Relaxed crystal structures

BN (P63mc), relaxed in r2SCAN+rVV10:
{"group": "P6_3mc", "cell": {"a": 2.547, "c": 12.534}, "sites": [["B", "2a", 0, 0, 0], ["B", "2b", "1/3", "2/3", 0.1674], ["B", "2b", "1/3", "2/3", 0.8335], ["N", "2a", 0, 0, 0.1257], ["N", "2b", "1/3", "2/3", 0.292], ["N", "2b", "1/3", "2/3", 0.9581]]}

BN (P3m1), relaxed in r2SCAN+rVV10:
{"group": "P3m1", "cell": {"a": 2.547, "c": 20.904}, "sites": [["B", "1a", 0, 0, 0], ["N", "1a", 0, 0, 0.0753], ["B", "1b", "1/3", "2/3", 0.1003], ["N", "1b", "1/3", "2/3", 0.175], ["B", "1c", "2/3", "1/3", 0.1999], ["N", "1c", "2/3", "1/3", 0.2747], ["B", "1a", 0, 0, 0.2996], ["N", "1a", 0, 0, 0.3743], ["B", "1b", "1/3", "2/3", 0.3992], ["N", "1b", "1/3", "2/3", 0.474], ["B", "1c", "2/3", "1/3", 0.4989], ["N", "1c", "2/3", "1/3", 0.5736], ["B", "1a", 0, 0, 0.5985], ["N", "1a", 0, 0, 0.6732], ["B", "1b", "1/3", "2/3", 0.6983], ["N", "1b", "1/3", "2/3", 0.7737], ["B", "1a", 0, 0, 0.7989], ["N", "1a", 0, 0, 0.8742], ["B", "1b", "1/3", "2/3", 0.8995], ["N", "1b", "1/3", "2/3", 0.9747]]}

BN (P63mc), relaxed in r2SCAN+rVV10:
{"group": "P6_3mc", "cell": {"a": 2.546, "c": 8.369}, "sites": [["B", "2a", 0, 0, 0], ["B", "2b", "1/3", "2/3", 0.2493], ["N", "2a", 0, 0, 0.1866], ["N", "2b", "1/3", "2/3", 0.4375]]}

BN (P63mc), relaxed in r2SCAN+D4:
{"group": "P6_3mc", "cell": {"a": 2.543, "c": 8.359}, "sites": [["B", "2a", 0, 0, 0], ["B", "2b", "1/3", "2/3", 0.2493], ["N", "2a", 0, 0, 0.1866], ["N", "2b", "1/3", "2/3", 0.4375]]}
